Relaxed point defects in Ga4GeSb2Te (I-4)

Each is one defect in a periodic cell, named by the atoms that it adds and removes. Nearby atoms may have rearranged, and its site needn't be the most stable one. Unless it was free, the lattice is the bulk crystal's, which may come from another functional.

One Te vacancy (Ga24Ge6Sb12Te5, charge -2), relaxed in r2SCAN:
47
Lattice="3.0261 -9.0782 -6.0398 3.0261 9.0782 -6.0398 9.0782 -3.0261 6.0398" pbc="T T T"
Sb 6.257 -3.31 -9.179
Te 9.059 -0.031 -9.089
Ga 7.576 -1.725 -7.479
Ga 4.407 1.57 -7.491
Ga 4.558 -4.378 -7.406
Ge 9.038 -3.092 -6.076
Sb 6.058 0.007 -6.127
Sb 12.08 -0.01 -6.052
Ge 3.068 3.048 -6.07
Ge 9.025 3.021 -6.067
Sb 6.047 6.036 -6.057
Sb 6.083 -6.03 -5.997
Ge 3.057 -2.974 -6.037
Ge 3.038 9.045 -6.037
Ga 4.402 -7.59 -4.66
Ga 13.843 -4.652 -4.689
Ga 10.356 -1.535 -4.715
Ga 7.252 1.963 -4.678
Ga 7.644 -4.439 -4.581
Ga 4.408 -1.447 -4.644
Ga 4.933 3.98 -4.647
Te 12.075 -3.082 -3.115
Sb 8.918 0.216 -3.137
Sb 9.074 -6.057 -3.002
Sb 3.006 -6.038 -3.027
Te 6.064 -2.933 -2.999
Sb 3.302 0.261 -2.923
Sb 8.811 5.82 -2.949
Ga 10.493 -10.893 -1.365
Ga 7.471 -7.461 -1.394
Ga 4.618 -4.602 -1.428
Ga 10.628 -4.648 -1.373
Ga 1.598 -1.265 -1.414
Ga 7.579 -1.269 -1.365
Ga 10.64 1.391 -1.434
Ga 5.134 1.953 -1.376
Ga 6.96 4.075 -1.381
Sb 9.088 -2.983 0.034
Ge 6.07 0.064 0.024
Sb 9.06 2.962 0.02
Ga 10.725 -7.496 1.359
Ga 7.364 -4.558 1.369
Ga 4.697 -1.504 1.354
Ga 10.793 -1.438 1.419
Ga 7.51 1.386 1.488
Te 9.115 -5.974 2.986
Te 9.075 -0.089 3.139

One Te vacancy (Ga24Ge6Sb12Te5, charge -1, atomic moments summing to 0.5 μB), loosely relaxed in r2SCAN:
47
Lattice="3.0261 -9.0782 -6.0398 3.0261 9.0782 -6.0398 9.0782 -3.0261 6.0398" pbc="T T T"
Sb 6.095 -3.12 -9.106
Ga 7.606 -1.678 -7.451
Ga 4.466 1.63 -7.455
Ga 4.505 -4.397 -7.39
Sb 6.095 -6.036 -6.056
Ge 9.054 -3.119 -6.114
Sb 6.048 -0.004 -6.072
Ge 3.035 -2.986 -6.024
Sb 12.088 -0.014 -6.049
Ge 3.052 3.024 -6.022
Sb 6.046 6.037 -6.027
Ga 4.42 -7.601 -4.695
Ga 13.746 -4.555 -4.706
Ga 10.43 -1.621 -4.731
Ga 7.689 1.581 -4.717
Ga 7.653 -4.461 -4.618
Ga 4.392 -1.493 -4.609
Ga 4.588 4.319 -4.572
Te 6.035 -9.087 -3.047
Sb 9.077 -6.051 -3.018
Sb 3.03 -6.045 -3.047
Te 12.088 -3.059 -3.047
Te 6.057 -2.989 -2.994
Sb 9.068 0.028 -3.045
Sb 8.828 5.873 -2.97
Sb 3.272 0.226 -2.921
Ga 5.101 1.936 -1.504
Ga 6.964 4.096 -1.529
Ga 10.515 -10.848 -1.392
Ga 7.497 -7.463 -1.4
Ga 10.615 -4.66 -1.36
Ga 4.584 -4.639 -1.399
Ga 1.572 -1.289 -1.392
Ga 10.665 1.401 -1.382
Ga 7.534 -1.336 -1.344
Ge 6.063 -6.017 -0.027
Ge 6.058 0.095 -0.028
Sb 9.037 2.996 -0.039
Ge 12.1 6.034 -0.015
Sb 9.082 -3.001 0.054
Ga 4.696 -1.456 1.341
Ga 10.713 -7.5 1.373
Ga 7.389 -4.548 1.419
Ga 10.768 -1.46 1.442
Ga 7.495 1.425 1.431
Te 9.11 -5.999 3.016
Te 9.062 -0.056 3.088

One Te vacancy (Ga24Ge6Sb12Te5, charge -3, atomic moments summing to 0.6 μB), loosely relaxed in r2SCAN:
47
Lattice="3.0261 -9.0782 -6.0398 3.0261 9.0782 -6.0398 9.0782 -3.0261 6.0398" pbc="T T T"
Sb 6.268 -3.284 -9.128
Te 9.062 -0.029 -9.074
Sb 6.027 3.037 -9.046
Ga 4.559 -4.39 -7.396
Ga 7.598 -1.718 -7.406
Ga 4.428 1.578 -7.433
Ge 9.12 -3.146 -6.123
Sb 6.086 0.035 -6.052
Sb 6.092 -6.076 -6.04
Ge 3.047 -2.983 -6.04
Sb 12.086 -0.012 -6.047
Ge 3.087 3.049 -6.006
Ge 9.003 3.007 -6.018
Sb 6.037 5.994 -5.992
Ge 3.04 9.045 -6.02
Ga 4.406 -7.583 -4.652
Ga 13.84 -4.645 -4.667
Ga 10.347 -1.546 -4.714
Ga 7.664 -4.462 -4.643
Ga 4.393 -1.454 -4.647
Ga 7.201 2.067 -4.531
Ga 4.94 3.916 -4.502
Te 12.093 -3.063 -3.077
Sb 8.922 0.216 -3.111
Sb 9.065 -6.068 -3.015
Te 6.062 -2.963 -3.029
Sb 8.892 5.899 -2.965
Sb 3.226 0.182 -2.905
Ga 5.081 1.976 -1.613
Ga 7.023 4.078 -1.644
Ga 10.55 -10.847 -1.385
Ga 7.462 -7.449 -1.375
Ga 10.626 -4.655 -1.39
Ga 4.618 -4.612 -1.403
Ga 1.56 -1.333 -1.385
Ga 7.543 -1.273 -1.379
Ga 10.632 1.375 -1.375
Ge 6.011 0.113 -0.063
Sb 9.082 -2.987 0.009
Sb 9.054 3.02 -0.01
Ga 4.718 -1.474 1.328
Ga 10.724 -7.502 1.374
Ga 7.37 -4.545 1.359
Ga 10.785 -1.473 1.42
Ga 7.484 1.409 1.409
Te 9.09 -6.001 3.003
Te 9.081 -0.051 3.089

One Sb vacancy (Ga24Ge6Sb11Te6, charge +3), relaxed in r2SCAN:
47
Lattice="3.0261 -9.0782 -6.0398 3.0261 9.0782 -6.0398 9.0782 -3.0261 6.0398" pbc="T T T"
Sb 6.012 -3.03 -9.105
Ga 7.918 -1.946 -7.71
Ga 4.184 1.949 -7.712
Ga 4.526 -4.466 -7.446
Sb 6.066 -6.069 -6.049
Ge 9.09 -3.044 -5.937
Ge 2.985 3.026 -5.94
Ga 4.417 -7.65 -4.699
Ga 13.746 -4.452 -4.693
Ga 10.482 -1.503 -4.677
Ga 4.448 4.51 -4.674
Ga 7.656 -4.522 -4.633
Ga 4.07 -1.856 -4.395
Ga 8.019 1.857 -4.381
Sb 3.077 -6.054 -3.066
Te 6.067 -9.071 -3.035
Sb 9.075 -6.056 -3.034
Te 6.045 -3.028 -3.017
Te 12.075 -3.036 -3.041
Sb 9.101 -0.047 -2.964
Sb 3.019 0.053 -2.983
Te 6.045 3.045 -2.999
Sb 9.076 6.055 -3.013
Ga 10.657 -10.715 -1.414
Ga 7.555 -7.462 -1.395
Ga 10.59 -4.654 -1.397
Ga 4.551 -4.646 -1.378
Ga 1.446 -1.407 -1.387
Ga 10.655 1.417 -1.364
Ga 7.528 4.681 -1.37
Ga 7.492 -1.399 -1.34
Ga 4.636 1.379 -1.349
Ge 12.081 -6.096 -0.129
Ge 6.093 -6.021 -0.103
Sb 9.106 -9.084 -0.03
Sb 9.054 -3.057 0.007
Sb 3.033 -3.007 -0.009
Ge 6.073 0.002 0.024
Sb 9.074 3.031 0.016
Ga 10.712 -7.511 1.371
Ga 7.423 -4.601 1.423
Ga 4.695 -1.473 1.383
Ga 10.654 -1.502 1.406
Ga 7.447 1.469 1.399
Te 9.089 -6.068 3.007
Te 9.08 0 3.01
Ge 9.075 -3.021 6

One Sb vacancy (Ga24Ge6Sb11Te6, charge -3), loosely relaxed in r2SCAN:
47
Lattice="3.0261 -9.0782 -6.0398 3.0261 9.0782 -6.0398 9.0782 -3.0261 6.0398" pbc="T T T"
Sb 6.1 -3.05 -9.135
Ga 5.88 3.17 -8.971
Ga 4.604 1.619 -7.572
Ga 7.72 -1.672 -7.519
Ga 4.602 -4.44 -7.432
Ge 9.128 -3.077 -6.096
Sb 6.08 -0.071 -6.11
Ge 3.091 2.937 -6.11
Sb 5.862 -6.184 -5.883
Ge 3.284 -8.79 -5.791
Ga 7.675 -4.574 -4.807
Ga 13.876 -4.442 -4.806
Ga 4.42 -1.596 -4.684
Ga 10.509 -1.597 -4.706
Ga 7.717 1.515 -4.727
Ga 4.447 4.457 -4.721
Te 5.983 -9.053 -3.104
Sb 9.069 -6.092 -3.082
Te 6.091 -3.075 -3.077
Te 12.119 -3.082 -3.072
Sb 9.111 -0.032 -3.067
Te 6.065 2.969 -3.053
Sb 3.041 -0.045 -3.006
Ga 4.576 -4.834 -1.551
Ga 7.506 -7.56 -1.469
Ga 10.642 -4.698 -1.45
Ga 7.502 -1.408 -1.432
Ga 10.711 1.34 -1.435
Ga 7.573 4.619 -1.447
Ga 10.727 -10.845 -1.342
Ga 1.414 -1.339 -1.259
Ga 4.509 1.444 -1.324
Sb 9.113 -9.117 -0.078
Ge 6.094 -6.102 -0.079
Ge 12.125 -6.075 -0.083
Sb 3.086 -3.091 -0.078
Sb 9.09 -3.05 -0.037
Ge 6.031 -0.016 -0.038
Sb 9.138 2.981 -0.043
Ga 10.859 -7.647 1.32
Ga 7.465 -4.661 1.342
Ga 4.641 -1.48 1.388
Ga 10.762 -1.499 1.373
Ga 7.466 1.418 1.353
Te 9.171 -6.093 2.989
Sb 6.111 -3.062 2.967
Te 9.113 -0.023 2.988

One Sb vacancy (Ga24Ge6Sb11Te6, charge +1), loosely relaxed in r2SCAN:
47
Lattice="3.0261 -9.0782 -6.0398 3.0261 9.0782 -6.0398 9.0782 -3.0261 6.0398" pbc="T T T"
Sb 6.039 -2.99 -9.095
Te 9.045 0.007 -9.074
Sb 6.006 2.923 -8.99
Ga 4.519 -4.426 -7.488
Ga 7.482 -1.505 -7.42
Ga 4.918 1.165 -7.129
Sb 6.041 -6.048 -6.066
Ge 3.198 2.875 -6.099
Ge 8.993 -2.931 -6.012
Ga 4.396 -7.575 -4.658
Ga 7.665 -4.484 -4.684
Ga 13.7 -4.463 -4.67
Ga 4.4 4.486 -4.695
Ga 10.489 -1.557 -4.65
Ga 4.123 -1.747 -4.516
Ga 7.952 1.819 -4.465
Sb 9.064 -6.042 -3.068
Te 6.032 -2.989 -3.068
Te 12.14 -3.02 -2.985
Sb 9.095 -0.04 -2.986
Sb 3 0.061 -2.998
Te 6.025 3.057 -3.013
Ga 4.519 -4.633 -1.463
Ga 10.651 -10.696 -1.41
Ga 7.521 -7.46 -1.444
Ga 10.611 -4.648 -1.447
Ga 1.426 -1.374 -1.37
Ga 7.488 -1.394 -1.357
Ga 10.74 1.327 -1.384
Ga 4.609 1.393 -1.366
Ga 7.481 4.727 -1.398
Ge 12.048 -6.125 -0.114
Ge 6.071 -5.99 -0.139
Ge 12.083 -12.071 0.002
Sb 9.073 -9.071 -0.026
Sb 3.018 -3.008 -0.019
Sb 9.067 -3.046 -0.007
Ge 6.05 0.01 0.014
Sb 9.09 3.024 -0.042
Ga 10.718 -1.435 1.345
Ga 10.727 -7.573 1.431
Ga 7.42 -4.595 1.408
Ga 4.657 -1.463 1.372
Ga 7.449 1.488 1.36
Te 9.088 -6.057 2.999
Sb 6.042 -3.001 3.01
Te 9.079 0.017 2.976

One Sb vacancy (Ga24Ge6Sb11Te6, charge -1), loosely relaxed in r2SCAN:
47
Lattice="3.0261 -9.0782 -6.0398 3.0261 9.0782 -6.0398 9.0782 -3.0261 6.0398" pbc="T T T"
Ge 6.024 0.058 -11.96
Sb 6.054 -3.076 -9.069
Te 9.03 -0.012 -8.982
Ga 4.907 1.828 -8.072
Ga 4.523 -4.459 -7.355
Ga 7.602 -1.673 -7.389
Ge 3.233 3.007 -6.305
Sb 6.001 0.077 -6.175
Ge 3.057 -3.074 -5.958
Ge 9.073 -3.083 -6.03
Sb 5.852 -6.145 -5.773
Ga 10.506 -1.615 -4.685
Ga 4.452 -1.504 -4.689
Ga 7.653 1.574 -4.742
Ga 4.429 4.481 -4.727
Ga 7.652 -4.517 -4.634
Ga 13.694 -4.527 -4.639
Ga 3.947 -7.56 -4.107
Sb 9.124 0.041 -3.108
Sb 9.048 -6.113 -2.978
Te 12.078 -3.109 -2.982
Te 6.087 -2.966 -3.039
Sb 3.041 0.032 -3.013
Te 5.996 3.002 -3.001
Sb 9.084 6.081 -2.979
Ga 4.175 -4.82 -1.994
Ga 7.528 -1.317 -1.458
Ga 10.705 1.411 -1.461
Ga 7.501 4.632 -1.4
Ga 10.644 -10.674 -1.311
Ga 7.497 -7.464 -1.287
Ga 10.601 -4.744 -1.323
Ga 1.5 -1.309 -1.275
Ga 4.498 1.413 -1.26
Ge 5.879 -5.988 -0.169
Sb 3.076 -3.065 -0.07
Sb 9.08 -2.992 -0.027
Ge 6.054 0.01 0.01
Sb 9.082 2.969 -0.021
Sb 9.221 -9.002 0.218
Ga 10.866 -1.443 1.242
Ga 7.329 -4.543 1.266
Ga 4.663 -1.495 1.347
Ga 7.456 1.43 1.426
Ga 11.08 -7.577 1.844
Te 9.13 -5.971 3.027
Te 9.156 -0.027 2.99

One Sb vacancy (Ga24Ge6Sb11Te6, charge +2, atomic moments summing to 0.4 μB), relaxed in r2SCAN:
47
Lattice="3.0261 -9.0782 -6.0398 3.0261 9.0782 -6.0398 9.0782 -3.0261 6.0398" pbc="T T T"
Sb 6.006 -3.013 -9.108
Sb 6.051 2.985 -9.055
Ga 7.78 -1.807 -7.613
Ga 4.52 -4.452 -7.454
Ga 4.524 1.586 -7.384
Sb 6.061 -6.064 -6.056
Ge 9.067 -3.011 -5.961
Ge 3.041 2.984 -6.013
Ga 4.402 -7.612 -4.679
Ga 13.714 -4.447 -4.688
Ga 10.487 -1.52 -4.664
Ga 4.413 4.503 -4.683
Ga 7.662 -4.506 -4.649
Ga 4.109 -1.786 -4.464
Ga 7.956 1.817 -4.445
Te 6.058 -9.065 -3.042
Sb 9.074 -6.047 -3.043
Te 6.043 -3.004 -3.038
Te 12.101 -3.009 -3.023
Sb 9.088 -0.043 -2.983
Sb 3.01 0.056 -2.986
Te 6.028 3.053 -3.015
Ga 10.649 -10.711 -1.403
Ga 7.547 -7.456 -1.407
Ga 4.542 -4.64 -1.423
Ga 10.61 -4.638 -1.424
Ga 1.439 -1.399 -1.378
Ga 4.63 1.382 -1.356
Ga 10.67 1.383 -1.382
Ga 7.504 4.701 -1.398
Ga 7.499 -1.398 -1.338
Ge 12.07 -6.097 -0.124
Ge 6.077 -6.011 -0.119
Sb 9.095 -9.074 -0.021
Sb 3.025 -3.017 -0.013
Sb 9.07 -3.049 0.013
Ge 6.066 0.002 0.022
Sb 9.071 3.035 -0.018
Ga 10.73 -7.532 1.394
Ga 7.423 -4.607 1.411
Ga 4.679 -1.476 1.373
Ga 10.683 -1.461 1.396
Ga 7.444 1.479 1.383
Te 9.088 -6.072 3.003
Sb 6.051 -3.016 3.014
Te 9.07 0.007 3.005
Ge 9.071 -3.01 6.017

One Sb vacancy (Ga24Ge6Sb11Te6, charge -2, atomic moments summing to 0.5 μB), loosely relaxed in r2SCAN:
47
Lattice="3.0261 -9.0782 -6.0398 3.0261 9.0782 -6.0398 9.0782 -3.0261 6.0398" pbc="T T T"
Sb 6.124 -3.053 -9.094
Ga 5.891 3.236 -8.905
Ga 4.629 1.644 -7.552
Ga 7.73 -1.65 -7.484
Ga 4.619 -4.46 -7.399
Ge 9.093 -3.099 -6.063
Sb 6.095 -0.053 -6.092
Ge 3.1 2.947 -6.101
Sb 5.809 -6.253 -5.847
Ga 7.637 -4.627 -4.805
Ga 13.806 -4.509 -4.69
Ga 4.437 -1.598 -4.692
Ga 10.494 -1.607 -4.704
Ga 7.723 1.543 -4.716
Ga 4.447 4.466 -4.713
Te 5.952 -9.032 -3.121
Sb 9.063 -6.097 -3.071
Te 6.108 -3.077 -3.086
Te 12.138 -3.061 -3.063
Sb 9.113 -0.02 -3.068
Sb 3.087 -0.009 -3.032
Te 6.067 2.983 -3.047
Ga 7.502 -7.561 -1.457
Ga 4.598 -4.79 -1.516
Ga 10.676 -10.729 -1.438
Ga 10.653 -4.702 -1.445
Ga 1.52 -1.415 -1.395
Ga 7.509 -1.404 -1.438
Ga 10.726 1.339 -1.438
Ga 7.555 4.641 -1.431
Ga 4.515 1.461 -1.294
Ge 6.104 -6.088 -0.073
Ge 12.138 -6.08 -0.084
Ge 0.035 -0.011 -0.052
Sb 9.139 2.986 -0.058
Sb 9.129 -9.108 -0.037
Sb 3.104 -3.068 -0.041
Sb 9.105 -3.04 -0.044
Ge 6.042 -0.012 -0.041
Ga 10.9 -7.653 1.339
Ga 7.49 -4.651 1.338
Ga 7.459 1.44 1.34
Ga 10.762 -1.486 1.365
Ga 4.644 -1.429 1.421
Te 9.187 -6.115 2.961
Sb 6.102 -3.06 2.958
Te 9.116 -0.002 2.987

One Ge vacancy (Ga24Ge5Sb12Te6, charge -4), relaxed in r2SCAN:
47
Lattice="3.0261 -9.0782 -6.0398 3.0261 9.0782 -6.0398 9.0782 -3.0261 6.0398" pbc="T T T"
Sb 6.031 -2.909 -9.197
Ga 4.545 -4.349 -7.5
Ga 7.635 -1.674 -7.474
Ga 4.477 1.662 -7.497
Sb 6.021 -0.02 -6.062
Ge 3.04 3.03 -6.061
Sb 5.937 -6.084 -6.011
Ge 9.087 -3.037 -6.042
Ga 3.96 -8.048 -5.12
Ga 14.192 -4.044 -5.094
Ga 7.664 -4.526 -4.699
Ga 7.675 1.555 -4.677
Ga 4.433 4.53 -4.677
Ga 10.48 -1.552 -4.643
Ga 4.325 -1.525 -4.617
Sb 3.081 -6.161 -3.159
Te 6.035 -9.064 -3.035
Sb 9.073 -6.058 -3.021
Te 6.033 -3.029 -3.027
Te 12.106 -3.049 -3.047
Sb 9.062 0.006 -3.016
Te 6.057 3.022 -3.026
Sb 2.915 -0.029 -2.906
Ga 7.536 -7.524 -1.372
Ga 4.524 -4.728 -1.409
Ga 10.632 -4.623 -1.386
Ga 7.484 -1.37 -1.363
Ga 4.532 1.417 -1.362
Ga 10.624 1.423 -1.379
Ga 7.58 4.658 -1.369
Ga 11.079 -11.041 -1.006
Ga 1.083 -1.086 -0.967
Sb 9.149 -9.166 -0.048
Ge 6.065 -6.069 -0.031
Ge 12.092 -6.059 -0.02
Sb 3.033 -2.986 -0.038
Sb 9.051 -3.019 0.035
Ge 6.019 0.02 0.032
Sb 9.184 3.114 0.073
Ga 10.685 -7.548 1.387
Ga 7.397 -4.616 1.443
Ga 10.741 -1.439 1.423
Ga 7.496 1.493 1.356
Ga 4.694 -1.513 1.474
Te 9.095 -6.045 3.026
Te 9.082 0.024 3.017
Sb 6.19 -2.975 3.14

One Ge vacancy (Ga24Ge5Sb12Te6, charge +2), loosely relaxed in r2SCAN:
47
Lattice="3.0261 -9.0782 -6.0398 3.0261 9.0782 -6.0398 9.0782 -3.0261 6.0398" pbc="T T T"
Sb 6.155 -3.035 -8.999
Ga 4.5 -4.398 -7.415
Ga 7.665 -1.544 -7.41
Ga 4.555 1.653 -7.423
Sb 5.987 -6.119 -6.072
Ge 3.069 3.053 -6.078
Ge 9.033 -3.048 -6.043
Sb 6.041 -0.001 -5.991
Sb 12.069 0.039 -6.003
Ge 9.087 3.018 -6.007
Ga 4.054 -7.909 -5.295
Ga 7.629 -4.52 -4.661
Ga 10.416 -1.566 -4.666
Ga 4.444 4.497 -4.68
Ga 4.405 -1.603 -4.63
Ga 7.696 1.559 -4.633
Ga 13.385 -4.842 -4.289
Te 5.939 -9.079 -3.156
Sb 3.03 -6.219 -3.199
Sb 9.074 -6.043 -3.032
Te 6.059 -3.032 -3.015
Te 12.052 -2.992 -2.966
Sb 9.101 0.026 -3.009
Sb 3.076 0.078 -3.036
Te 6.094 3.069 -3.029
Ga 7.448 -7.45 -1.508
Ga 4.598 -4.781 -1.527
Ga 7.537 -1.373 -1.38
Ga 10.734 1.419 -1.44
Ga 4.635 1.454 -1.412
Ga 7.515 4.746 -1.41
Ga 10.778 -10.617 -1.281
Ga 10.588 -4.671 -1.333
Ga 1.608 -1.156 -1.196
Sb 9.046 2.988 -0.097
Ge 12.095 -6.048 0
Sb 3.102 -3.044 0.022
Sb 9.07 -3.003 0.027
Ge 6.049 0.007 -0.028
Ga 10.722 -7.488 1.423
Ga 7.478 -4.593 1.426
Ga 4.714 -1.436 1.427
Ga 10.752 -1.431 1.355
Ga 7.401 1.46 1.382
Te 9.125 0.024 3.008
Te 9.176 -5.92 3.134
Sb 6.173 -2.987 3.109

One Ge vacancy (Ga24Ge5Sb12Te6, charge -2), loosely relaxed in r2SCAN:
47
Lattice="3.0261 -9.0782 -6.0398 3.0261 9.0782 -6.0398 9.0782 -3.0261 6.0398" pbc="T T T"
Sb 6.013 -2.89 -9.18
Te 9.105 -0.017 -9.035
Ga 4.508 -4.366 -7.507
Ga 4.477 1.653 -7.462
Ga 7.611 -1.678 -7.447
Sb 12.247 -0.196 -6.066
Ge 9.087 2.989 -6.06
Sb 5.964 -6.081 -6.033
Ge 9.07 -3.056 -6.029
Sb 6.018 -0.023 -6.038
Ga 4.196 -8.08 -4.931
Ga 13.976 -3.972 -4.907
Ga 7.667 -4.549 -4.678
Ga 7.67 1.549 -4.665
Ga 4.398 4.576 -4.71
Ga 4.351 -1.578 -4.637
Ga 10.462 -1.574 -4.637
Sb 3.073 -6.188 -3.138
Te 6.044 3.065 -3.063
Sb 9.097 -6.079 -3.01
Te 6.047 -3.036 -3.025
Te 12.054 -3.04 -2.98
Sb 3.012 0.039 -2.98
Sb 9.08 0.026 -3.015
Sb 9.108 6.017 -2.988
Ga 7.591 -7.541 -1.375
Ga 4.522 -4.704 -1.447
Ga 7.513 -1.373 -1.373
Ga 4.584 1.467 -1.394
Ga 10.646 1.464 -1.406
Ga 7.527 4.63 -1.371
Ga 10.602 -4.651 -1.335
Ga 1.162 -0.753 -1.119
Sb 2.928 -2.872 -0.079
Ge 12.08 -6.09 -0.006
Ge 6.056 0.046 0.004
Ge 12.111 0.039 -0.043
Sb 9.054 -3.007 0.054
Sb 9.178 3.113 0.072
Ga 10.7 -7.57 1.396
Ga 7.422 -4.644 1.41
Ga 4.684 -1.461 1.398
Ga 10.747 -1.4 1.401
Ga 7.516 1.475 1.378
Te 9.122 -6 3.036
Te 9.064 -0.069 3.08
Ga 7.92 -2.257 4.905

One Ge vacancy (Ga24Ge5Sb12Te6, charge -3, atomic moments summing to 0.6 μB), relaxed in r2SCAN:
47
Lattice="3.0261 -9.0782 -6.0398 3.0261 9.0782 -6.0398 9.0782 -3.0261 6.0398" pbc="T T T"
Sb 6.03 -2.913 -9.182
Ga 4.536 -4.355 -7.491
Ga 7.63 -1.675 -7.465
Ga 4.473 1.659 -7.482
Sb 6.02 -0.022 -6.056
Sb 5.95 -6.082 -6.012
Ge 9.085 -3.042 -6.036
Ga 4.018 -8.043 -5.055
Ga 14.133 -4.025 -5.029
Ga 7.666 -4.529 -4.694
Ga 7.675 1.546 -4.677
Ga 4.42 4.532 -4.678
Ga 10.482 -1.568 -4.638
Ga 4.333 -1.539 -4.627
Sb 3.069 -6.159 -3.139
Te 6.035 -9.072 -3.032
Sb 9.087 -6.061 -3.018
Te 12.105 -3.052 -3.033
Te 6.038 -3.027 -3.03
Sb 9.071 0.009 -3.019
Te 6.064 3.033 -3.035
Sb 2.945 -0.008 -2.93
Ga 7.551 -7.528 -1.392
Ga 4.534 -4.712 -1.434
Ga 10.628 -4.626 -1.374
Ga 7.495 -1.37 -1.37
Ga 4.547 1.438 -1.377
Ga 10.623 1.428 -1.38
Ga 7.564 4.641 -1.36
Ga 11.051 -11.134 -1.07
Ga 1.085 -0.985 -1.055
Sb 9.174 -9.199 -0.031
Ge 6.064 -6.074 -0.021
Ge 12.087 -6.063 -0.016
Sb 2.996 -2.957 -0.038
Sb 9.054 -3.01 0.039
Ge 6.03 0.029 0.019
Ge 12.113 0.012 -0.023
Sb 9.181 3.106 0.086
Ga 10.697 -7.546 1.391
Ga 7.406 -4.617 1.428
Ga 4.689 -1.487 1.445
Ga 10.739 -1.425 1.419
Ga 7.498 1.482 1.363
Te 9.089 -6.035 3.03
Te 9.076 -0.007 3.049
Sb 6.149 -3.006 3.116

One Ge vacancy (Ga24Ge5Sb12Te6, charge +1, atomic moments summing to 0.6 μB), loosely relaxed in r2SCAN:
47
Lattice="3.0261 -9.0782 -6.0398 3.0261 9.0782 -6.0398 9.0782 -3.0261 6.0398" pbc="T T T"
Te 9.072 -0.019 -9.078
Sb 6.152 -3.045 -8.997
Ga 4.484 -4.406 -7.402
Ga 7.65 -1.57 -7.369
Ga 4.554 1.668 -7.408
Sb 6.015 -6.093 -6.051
Ge 3.055 3.057 -6.077
Ge 9.057 -3.051 -6.033
Sb 6.022 -0.003 -5.975
Ga 4.273 -7.887 -4.924
Ga 10.472 -1.565 -4.695
Ga 7.705 1.562 -4.651
Ga 4.449 4.535 -4.723
Ga 7.667 -4.522 -4.648
Ga 4.365 -1.585 -4.601
Ga 13.412 -4.826 -4.312
Sb 3.05 -6.148 -3.122
Te 6.076 3.073 -3.064
Sb 9.097 -6.045 -3.014
Te 6.064 -3.017 -3.021
Te 12.076 -2.99 -2.967
Sb 9.117 0.013 -3.042
Sb 2.992 0.059 -2.982
Ga 4.56 -4.681 -1.463
Ga 10.726 1.411 -1.464
Ga 7.553 -7.496 -1.427
Ga 7.547 -1.365 -1.391
Ga 4.612 1.455 -1.431
Ga 7.503 4.744 -1.447
Ga 10.603 -4.66 -1.324
Ga 1.185 -0.865 -1.165
Sb 9.199 -9.209 -0.053
Sb 2.931 -2.875 -0.074
Sb 9.052 3.003 -0.12
Ge 6.054 -6.075 -0.022
Ge 12.085 -6.054 0.016
Sb 9.069 -2.999 0.032
Ge 6.055 0.032 -0.048
Ga 10.706 -7.545 1.388
Ga 7.447 -4.639 1.382
Ga 4.67 -1.434 1.353
Ga 10.761 -1.418 1.368
Ga 7.422 1.466 1.386
Sb 6.11 -3.02 2.99
Te 9.12 0.011 3.01
Te 9.135 -5.959 3.055
Ga 7.928 -1.88 4.649

One Ge vacancy (Ga24Ge5Sb12Te6, charge -1, atomic moments summing to 0.6 μB), loosely relaxed in r2SCAN:
47
Lattice="3.0261 -9.0782 -6.0398 3.0261 9.0782 -6.0398 9.0782 -3.0261 6.0398" pbc="T T T"
Sb 6.029 -2.897 -9.159
Te 9.094 -0.022 -9.031
Ga 4.483 -4.375 -7.506
Ga 4.494 1.673 -7.451
Ga 7.61 -1.664 -7.428
Sb 12.225 -0.187 -6.066
Ge 9.09 2.996 -6.055
Sb 5.948 -6.087 -6.05
Ge 9.058 -3.057 -6.023
Sb 6.009 -0.012 -6.025
Ga 4.185 -8.096 -4.916
Ga 13.978 -4.026 -4.884
Ga 7.65 -4.555 -4.675
Ga 7.673 1.553 -4.665
Ga 4.415 4.577 -4.699
Ga 4.361 -1.587 -4.628
Ga 10.457 -1.575 -4.641
Sb 3.087 -6.17 -3.133
Sb 9.093 -6.065 -3.011
Te 6.055 -3.03 -3.015
Te 12.085 -3.007 -2.996
Sb 2.986 0.025 -2.967
Sb 9.077 0.027 -3.017
Te 6.037 3.06 -3.048
Sb 9.105 6.016 -3.008
Ga 7.581 -7.531 -1.39
Ga 4.54 -4.696 -1.443
Ga 10.618 -4.645 -1.354
Ga 7.524 -1.369 -1.371
Ga 4.58 1.439 -1.398
Ga 10.654 1.451 -1.42
Ga 7.516 4.649 -1.39
Ga 1.137 -0.814 -1.115
Sb 2.938 -2.869 -0.069
Ge 12.075 -6.076 -0.002
Sb 9.067 -3.001 0.043
Ge 6.067 0.054 0.003
Ge 12.114 0.054 -0.03
Sb 9.175 3.124 0.028
Ga 10.705 -7.576 1.385
Ga 7.444 -4.65 1.402
Ga 4.687 -1.444 1.393
Ga 10.752 -1.405 1.403
Ga 7.523 1.492 1.388
Te 9.121 -6.012 3.031
Te 9.061 -0.08 3.082
Ga 7.906 -2.258 4.886
